Relaxed point defects in Ge2V2O7 (C2/c)

Each is one defect in a periodic cell, named by the atoms that it adds and removes. Nearby atoms may have rearranged, and its site needn't be the most stable one. Unless it was free, the lattice is the bulk crystal's, which may come from another functional.

One V vacancy (Ge16O56V15, net moment 1 μB), relaxed in r2SCAN+U:
87
Lattice="-3.8324 0 -9.3727 7.2383 -8.2555 -0.013 -18.309 0 -9.3467" pbc="T T T"
Ge -13.726 -4.171 -15.99
Ge -17.41 -0.116 -15.925
O -13.672 -5.683 -15.173
O -17.313 -1.659 -15.174
O -10.89 -7.175 -14.862
O -14.468 -2.955 -14.933
V -12.634 -6.882 -14.211
V -16.206 -2.794 -14.218
V -9.871 -5.642 -13.825
V -13.486 -1.488 -13.818
O -11.6 -5.443 -13.114
O -15.239 -1.377 -13.08
O -12.18 -2.614 -13.045
O -8.751 -6.83 -12.886
O -5.659 -8.077 -12.771
O -9.243 -3.986 -12.725
Ge -12.217 -4.091 -12.147
Ge -16.033 -0.116 -12.116
O -13.847 -4.605 -11.801
O -17.638 -0.742 -11.83
O -6.679 -4.587 -11.707
O -10.527 -0.129 -11.299
Ge -8.276 -4.075 -11.247
Ge -5.014 -8.095 -11.114
O -4.153 -3.701 -10.657
O -11.324 -4.003 -10.622
O -15.207 -0.139 -10.557
O -0.66 -8.054 -10.528
O -11.702 -6.813 -10.423
O -8.336 -2.587 -10.372
O -1.562 -5.554 -10.326
O -15.452 -2.793 -10.254
O -12.757 -1.44 -10.34
O -5.399 -1.289 -10.26
O -8.795 -5.436 -10.25
O -5.733 -6.912 -10.122
V -10.527 -5.67 -9.529
V -14.401 -1.612 -9.542
V -7.128 -1.435 -9.524
V -7.583 -6.901 -9.285
V -11.63 -2.8 -9.159
V -0.976 -6.815 -9.097
V -4.362 -2.827 -9.133
O -9.543 -7.118 -8.491
O -13.398 -2.989 -8.454
O -6.125 -2.96 -8.506
O -2.481 -7.091 -8.33
O -3.41 -1.505 -8.336
O 0.2 -5.688 -8.236
O -10.639 -1.537 -8.217
O -10.832 -4.366 -8.106
O -14.401 -0.361 -8.118
O -7.285 -0.11 -8.107
O -7.008 -5.749 -7.957
O -3.839 -4.149 -7.958
Ge 4.063 -8.241 -7.497
Ge -6.806 -4.159 -7.371
Ge 0.314 -4.18 -7.389
Ge -10.508 -0.073 -7.334
O 2.485 -7.55 -7.118
O -1.223 -3.457 -6.994
O -8.364 -3.419 -7.008
O -4.784 -7.635 -6.853
Ge 0.927 -8.204 -6.641
Ge -2.817 -4.094 -6.565
O 1.316 -4.379 -5.95
O -5.918 -4.306 -5.853
O -6.237 -1.485 -5.86
O -9.509 -0.224 -5.887
O -2.348 -0.235 -5.926
O -2.682 -5.61 -5.742
O 0.161 -7.008 -5.571
O -3.52 -2.866 -5.47
V -1.586 -6.816 -4.838
V -5.273 -2.685 -4.797
V 1.103 -5.564 -4.438
V -2.653 -1.373 -4.39
O -0.605 -5.351 -3.663
O -1.378 -2.522 -3.657
O 2.278 -6.737 -3.607
O -4.409 -1.208 -3.59
O 1.861 -3.972 -3.354
O 5.371 -8.04 -3.346
Ge -1.276 -3.98 -2.743
Ge 2.154 -8.137 -2.609
Ge 2.844 -4.275 -1.923
Ge -0.835 -0.038 -1.915
